Relaxed crystal structures

LiCaIr (F-43m), relaxed in r2SCAN:
{"group": "F-43m", "cell": {"a": 6.375}, "sites": [["Ca", "4c", 0.25, 0.25, 0.25], ["Li", "4d", 0.75, 0.75, 0.75], ["Ir", "4a", 0, 0, 0]]}

NaCaIr (F-43m), relaxed in r2SCAN:
{"group": "F-43m", "cell": {"a": 6.682}, "sites": [["Ca", "4c", 0.25, 0.25, 0.25], ["Na", "4d", 0.75, 0.75, 0.75], ["Ir", "4a", 0, 0, 0]]}

CaPt (P63/mmc), relaxed in r2SCAN:
{"group": "P6_3/mmc", "cell": {"a": 3.957, "c": 7.207}, "sites": [["Ca", "2a", 0, 0, 0], ["Pt", "2c", "1/3", "2/3", 0.25]]}

CaPt (P63/mmc), relaxed in r2SCAN:
{"group": "P6_3/mmc", "cell": {"a": 4.543, "c": 5.387}, "sites": [["Pt", "2a", 0, 0, 0], ["Ca", "2c", "1/3", "2/3", 0.25]]}

Ca5MgSn3 (Imm2), relaxed in r2SCAN:
{"group": "Imm2", "cell": {"a": 5.246, "b": 15.743, "c": 7.427}, "sites": [["Mg", "2a", 0, 0, 0], ["Ca", "4d", 0, 0.3318, 0.0081], ["Ca", "2a", 0, 0, 0.498], ["Ca", "4d", 0, 0.3378, 0.5079], ["Sn", "2b", 0, 0.5, 0.7485], ["Sn", "4d", 0, 0.1625, 0.7606]]}

BaCaSn (F-43m), relaxed in r2SCAN:
{"group": "F-43m", "cell": {"a": 8.028}, "sites": [["Ca", "4c", 0.25, 0.25, 0.25], ["Ba", "4d", 0.75, 0.75, 0.75], ["Sn", "4a", 0, 0, 0]]}

Ca2HgSn (Fm-3m), relaxed in r2SCAN:
{"group": "Fm-3m", "cell": {"a": 7.647}, "sites": [["Ca", "8c", 0.25, 0.25, 0.25], ["Sn", "4a", 0, 0, 0], ["Hg", "4b", 0.5, 0.5, 0.5]]}
